Relaxed structures: amorphous Fe48Co26Nb14Y12

A learned potential made each cell by melting and quenching, and DFT then relaxed it at 0 K.

A cell of the glass, with its volume free (26 Co, 48 Fe, 14 Nb and 12 Y atoms), relaxed in r2SCAN:
100
Lattice="11.3724 0 0 0 11.3724 0 0 0 11.3724" pbc="T T T"
Co 4.122 2.905 0.117
Co 6.973 2.88 0.3
Fe 1.514 9.746 0.335
Fe 3.144 0.271 0.41
Fe 1.828 2.677 0.491
Nb 10.3 10.909 0.489
Fe 0.499 5.039 0.734
Nb 7.245 10.266 0.685
Fe 3.87 7.546 0.926
Fe 10.691 2.404 1.054
Fe 8.802 8.274 1.101
Fe 4.737 9.863 1.134
Fe 6.269 7.727 1.281
Nb 5.496 1.176 1.431
Nb 2.946 4.95 1.47
Fe 1.434 7.319 1.589
Nb 8.357 1.274 1.835
Fe 1.426 0.419 2.031
Fe 10.488 6.807 2.07
Co 5.425 3.658 2.231
Co 3.314 2.19 2.346
Co 7.819 3.764 2.291
Fe 11.235 9.409 2.269
Fe 2.486 9.279 2.429
Co 5.069 6.074 2.601
Fe 10.108 4.555 2.654
Nb 7.783 6.156 2.738
Fe 8.893 10.291 2.772
Co 10.747 0.469 3.002
Nb 0.946 2.978 3.01
Fe 4.719 8.576 3.124
Fe 7.048 8.671 3.297
Fe 0.917 5.486 3.405
Co 6.561 11.034 3.355
Fe 2.952 6.898 3.464
Nb 3.973 11.067 3.482
Fe 9.662 2.527 3.634
Fe 9.421 8.232 3.659
Fe 7.126 2.21 3.961
Nb 0.661 8.045 4.141
Fe 4.83 2 4.236
Nb 3.46 4.231 4.174
Co 1.449 10.626 4.218
Co 6.114 4.522 4.351
Co 10.164 6.151 4.53
Fe 8.733 0.553 4.591
Fe 2.363 1.478 4.63
Fe 8.438 4.419 4.764
Fe 10.556 10.276 4.838
Nb 5.083 6.796 5.005
Fe 7.855 6.902 5.141
Fe 3.1 8.914 5.125
Co 8.041 9.728 5.143
Co 11.212 1.383 5.166
Fe 10.948 3.941 5.152
Co 5.514 9.388 5.397
Fe 6.314 0.288 5.735
Co 1.851 3.33 5.915
Co 8.959 2.56 5.995
Fe 9.947 8.199 6.047
Fe 3.762 0.003 6.082
Fe 6.441 2.848 6.185
Y 1.569 6.11 6.34
Co 4.331 4.75 6.413
Fe 1.282 11.358 6.446
Co 3.999 2.383 6.516
Co 0.705 9.042 6.572
Fe 6.712 5.291 6.685
Y 9.18 11.297 7.313
Y 9.566 5.589 7.373
Y 7.447 8.336 7.478
Fe 2.788 9.506 7.482
Co 5.654 1.119 7.845
Y 0.033 2.521 7.804
Fe 5.084 10.096 7.871
Y 4.365 6.987 8.135
Fe 5.379 3.854 8.308
Co 10.436 8.024 8.374
Y 8.023 2.966 8.732
Fe 1.439 7.762 8.727
Y 3.044 0.963 8.869
Co 6.992 5.848 8.893
Y 0.352 10.342 9.088
Fe 7.015 10.891 9.052
Y 2.647 4.248 9.402
Fe 0.191 5.755 9.569
Co 8.717 7.283 9.77
Fe 5.607 2.012 9.996
Fe 8.871 9.562 10.016
Co 10.128 1.362 10.19
Nb 3.399 9.162 10.155
Nb 6.275 8.452 10.286
Co 0.016 3.492 10.4
Fe 5.16 11.08 10.39
Fe 7.902 0.894 10.666
Fe 2.189 6.662 10.781
Co 0.929 0.887 10.891
Y 5.627 5.289 11.148
Nb 11.05 7.872 11.097
Y 9.118 5.026 11.294

A cell of the glass, with its volume free (26 Co, 48 Fe, 14 Nb and 12 Y atoms), relaxed in r2SCAN:
100
Lattice="11.3577 0 0 0 11.3577 0 0 0 11.3577" pbc="T T T"
Nb 8.099 4.014 0.197
Y 11.153 4.189 0.429
Nb 1.081 7.14 0.601
Fe 3.754 8.838 0.647
Fe 7.455 6.423 0.788
Co 11.05 1.303 0.852
Fe 6.154 2.711 1.233
Y 1.379 10.336 1.193
Nb 4.368 0.747 1.301
Fe 3.667 6.18 1.285
Fe 9.805 7.613 1.284
Co 3.668 3.589 1.64
Fe 9.083 2.025 1.687
Fe 1.709 2.081 1.831
Co 6.137 9.973 1.81
Nb 9.3 10.455 1.864
Co 8.993 5.227 2.181
Fe 5.19 7.685 2.285
Fe 6.972 0.878 2.398
Co 1.762 5.088 2.393
Nb 6.185 5.09 2.468
Fe 2.318 7.64 2.755
Co 10.992 8.736 2.794
Fe 11.04 6.253 2.912
Nb 7.919 7.894 2.947
Fe 11.193 0.287 3.007
Co 3.647 9.689 2.971
Fe 7.813 3.212 3.277
Fe 5.099 2.601 3.429
Co 5.125 0.07 3.718
Y 10.967 3.306 3.729
Fe 2.666 3.356 3.749
Fe 3.983 5.507 3.733
Nb 2.36 0.765 3.832
Fe 9.069 1.008 3.91
Fe 7.553 10.468 3.94
Fe 5.667 9.116 4.19
Fe 6.032 6.749 4.53
Co 9.751 9.946 4.56
Nb 8.505 5.499 4.671
Fe 3.685 7.807 4.712
Co 6.814 1.495 4.766
Co 10.198 7.375 4.9
Y 1.054 9.313 5.06
Fe 11.169 0.771 5.275
Fe 6.315 4.142 5.26
Y 1.51 5.825 5.257
Fe 3.724 10.356 5.37
Fe 7.78 8.391 5.526
Co 4.263 1.358 5.585
Fe 8.729 2.64 5.644
Fe 4.036 3.676 5.729
Fe 1.824 2.63 5.847
Fe 6.16 10.797 5.964
Fe 4.385 5.958 6.264
Fe 8.575 11.318 6.265
Fe 10.307 4.795 6.422
Co 1.922 0.404 6.474
Fe 6.757 6.279 6.739
Nb 5.155 8.483 6.728
Fe 9.864 8.812 6.797
Co 9.049 6.593 7.09
Nb 6.459 1.84 7.24
Fe 8.121 4.258 7.222
Co 10.825 11.043 7.235
Fe 3.445 2.117 7.716
Fe 2.335 9.39 7.707
Y 11.151 2.472 7.77
Fe 5.572 4.291 7.795
Co 3.007 7.237 7.767
Fe 7.394 8.424 7.928
Nb 4.238 11.157 7.898
Co 8.749 1.239 8.334
Y 2.675 4.549 8.277
Fe 6.687 10.703 8.43
Co 5.082 6.552 8.64
Co 0.064 9.296 8.589
Co 1.453 0.001 8.689
Y 0.306 6.594 8.663
Fe 9.048 10.246 8.675
Co 9.525 4.555 9.103
Co 9.382 7.816 9.055
Fe 7.349 3.169 9.28
Nb 7.405 5.958 9.311
Fe 4.5 8.812 9.341
Nb 5.013 1.669 9.676
Co 1.848 8.777 10.038
Nb 10.693 0.101 10.145
Co 9.661 2.403 10.244
Fe 3.143 6.81 10.184
Fe 3.1 10.706 10.209
Y 2.048 2.052 10.486
Y 5.016 4.476 10.731
Fe 9.573 6.32 10.827
Fe 10.637 8.849 10.771
Co 5.253 10.482 10.838
Y 7.594 0.741 10.917
Y 7.649 8.878 10.91
Fe 5.384 7.256 11.115
Co 2.316 4.872 11.331

A cell of the glass, with its volume free (26 Co, 48 Fe, 14 Nb and 12 Y atoms), relaxed in r2SCAN:
100
Lattice="11.3629 0 0 0 11.3629 0 0 0 11.3629" pbc="T T T"
Fe 6.759 3.62 0.026
Co 6.326 10.535 0.183
Fe 8.7 11.342 0.305
Co 3.744 9.716 0.354
Fe 1.747 5.081 0.576
Fe 1.377 9.718 0.714
Fe 9.068 2.692 0.808
Fe 10.613 4.789 0.826
Fe 4.543 7.131 0.761
Fe 0.678 2.776 0.911
Fe 6.82 1.402 1.018
Co 0.22 7.133 1.067
Co 8.053 9.049 1.061
Fe 10.397 9.221 1.053
Fe 8.271 5.051 1.302
Fe 6.953 7.092 1.441
Nb 10.973 0.552 1.505
Fe 2.434 0.765 1.552
Nb 4.665 2.676 1.553
Fe 5.731 5.103 1.776
Fe 5.49 9.026 1.844
Fe 4.884 0.148 2.021
Nb 2.335 7.748 2.225
Fe 2.495 3.28 2.389
Co 3.471 5.381 2.438
Fe 7.168 10.71 2.463
Co 7.239 3.331 2.553
Nb 9.428 7.157 2.553
Fe 3.231 10.065 2.691
Fe 8.574 1.196 2.807
Co 10.094 3.091 2.873
Nb 0.569 5.104 2.95
Fe 9.433 9.98 3.106
Fe 0.77 1.989 3.333
Co 7.24 8.504 3.491
Nb 0.937 10.317 3.54
Co 6.163 1.353 3.601
Fe 7.273 5.711 3.624
Co 0.117 7.956 3.597
Nb 5.087 7.15 3.679
Fe 9.5 5.06 4.09
Co 10.312 0.753 4.254
Fe 2.449 6.467 4.291
Nb 5.367 10.149 4.394
Y 3.164 1.144 4.452
Y 4.835 3.991 4.514
Co 2.154 4.154 4.636
Fe 3.313 8.752 4.684
Nb 7.941 10.945 5.094
Y 7.998 2.907 5.272
Fe 10.422 9.811 5.427
Y 8.645 7.648 5.642
Fe 1.221 8.766 5.652
Y 11.245 3.056 5.773
Fe 5.473 0.997 5.941
Y 0.116 6.306 5.901
Co 0.635 0.232 5.957
Fe 9.736 0.656 6.62
Y 6.393 5.724 6.875
Y 3.239 6.591 6.879
Y 2.965 10.409 7.106
Co 5.403 3.023 7.292
Fe 9.278 4.914 7.298
Fe 8.754 9.866 7.427
Y 6.094 9.153 7.486
Nb 7.265 1.115 7.617
Y 2.724 2.954 7.641
Nb 11.213 9.746 7.942
Co 0.181 4.845 8.14
Fe 0.091 1.233 8.198
Co 9.528 2.627 8.175
Co 4.783 0.743 8.371
Fe 10.214 7.008 8.525
Co 1.228 7.447 8.464
Co 7.231 3.77 8.601
Co 7.99 6.953 8.674
Co 4.632 4.768 8.936
Fe 9.328 0.176 9.028
Fe 2.335 5.334 9.449
Co 6.889 10.969 9.434
Fe 4.257 7.385 9.539
Co 4.489 9.969 9.572
Co 2.197 9.192 9.662
Fe 5.245 2.648 9.781
Fe 0.661 3.484 9.937
Nb 8.771 9.116 9.911
Nb 9.286 4.519 9.956
Y 1.965 0.55 10.116
Fe 7.907 1.953 10.083
Co 0.146 5.969 10.261
Fe 11.342 8.317 10.34
Nb 6.584 5.889 10.403
Co 10.982 10.649 10.444
Fe 10.458 1.733 10.467
Fe 6.221 8.403 10.688
Fe 4.635 0.68 10.967
Fe 2.897 2.968 11.003
Fe 2.274 7.325 10.965
Fe 4.131 4.963 11.231
Fe 9.19 6.929 11.23

A cell of the glass, with its volume free (26 Co, 48 Fe, 14 Nb and 12 Y atoms), relaxed in r2SCAN:
100
Lattice="11.3749 0 0 0 11.3749 0 0 0 11.3749" pbc="T T T"
Fe 4.465 2.152 0.235
Fe 0.311 8.004 0.328
Fe 1.794 9.959 0.287
Nb 3.201 4.437 0.53
Co 2.402 6.952 0.505
Y 10.048 2.127 0.571
Fe 10.324 10.105 0.577
Co 7.97 0.276 0.925
Nb 5.976 9.76 0.874
Co 7.125 2.647 0.966
Fe 5.751 4.496 0.98
Y 0.029 5.246 1.128
Fe 4.819 6.851 1.08
Fe 0.534 0.373 1.353
Co 8.291 9.323 1.482
Fe 5.865 0.879 1.866
Fe 1.807 2.437 1.883
Nb 3.291 8.792 2.121
Fe 9.955 7.824 2.194
Nb 3.264 0.198 2.368
Fe 8.585 4.067 2.405
Fe 4.261 2.719 2.575
Fe 2.803 6.237 2.63
Fe 0.818 7.365 2.645
Co 9.742 11.234 2.553
Y 7.285 6.721 2.676
Nb 0.559 9.746 2.924
Co 4.771 5.134 3.033
Co 5.312 9.915 3.185
Co 7.423 10.624 3.195
Co 2.408 4.028 3.365
Nb 8.128 1.636 3.537
Fe 6.466 3.572 3.475
Co 0.791 0.674 3.639
Co 9.854 5.956 3.736
Y 10.995 3.033 3.817
Co 9.028 9.167 3.93
Fe 4.714 7.503 3.995
Fe 5.413 1.053 4.191
Co 0.848 5.717 4.239
Fe 2.31 7.976 4.572
Fe 2.696 1.57 4.675
Fe 6.787 8.584 4.761
Fe 8.444 4.278 4.907
Fe 3.286 5.708 4.893
Fe 10.244 11.121 4.891
Nb 11.094 8.109 5.058
Nb 4.427 3.429 5.162
Co 1.362 10.523 5.3
Fe 8.417 6.912 5.46
Y 4.124 10.019 5.466
Co 1.64 3.957 5.633
Nb 5.978 5.812 5.743
Fe 6.795 2.563 5.804
Fe 9.179 1.79 6.027
Fe 0.563 1.617 6.236
Y 7.414 10.964 6.177
Fe 1.503 6.408 6.435
Co 9.298 8.958 6.406
Co 10.472 3.538 6.512
Fe 4.835 1.204 6.575
Fe 3.828 7.266 6.632
Nb 10.487 5.912 6.829
Co 5.928 8.387 6.949
Fe 1.841 8.846 6.945
Fe 2.549 0.199 7.081
Co 2.861 2.559 7.123
Fe 3.351 4.94 7.223
Nb 11.048 10.687 7.39
Fe 5.147 3.444 7.799
Y 7.917 4.167 7.814
Co 11.072 8.148 7.778
Fe 1.023 3.949 7.906
Fe 6.705 1.566 8.271
Fe 5.28 10.859 8.346
Y 8.118 7.573 8.428
Fe 4.014 8.798 8.375
Nb 10.156 1.954 8.557
Fe 1.349 1.545 8.657
Fe 4.098 1.401 9.042
Fe 10.407 4.445 9.175
Y 1.804 6.632 9.234
Nb 2.178 10.304 9.208
Fe 3.146 3.609 9.393
Y 5.095 6.068 9.425
Co 5.92 9.087 9.697
Y 8.463 10.637 9.688
Fe 10.484 6.748 9.775
Co 11.026 9.168 9.813
Co 8.066 2.117 10.088
Co 5.846 3.266 10.083
Fe 0.037 0.096 10.167
Fe 0.874 3.43 10.306
Fe 6.162 0.742 10.642
Fe 3.825 8.502 10.826
Nb 2.195 1.381 11.02
Y 8.239 5.077 11.044
Fe 4.069 10.973 11.114
Co 6.829 7.633 11.27
Co 9.197 7.893 11.286
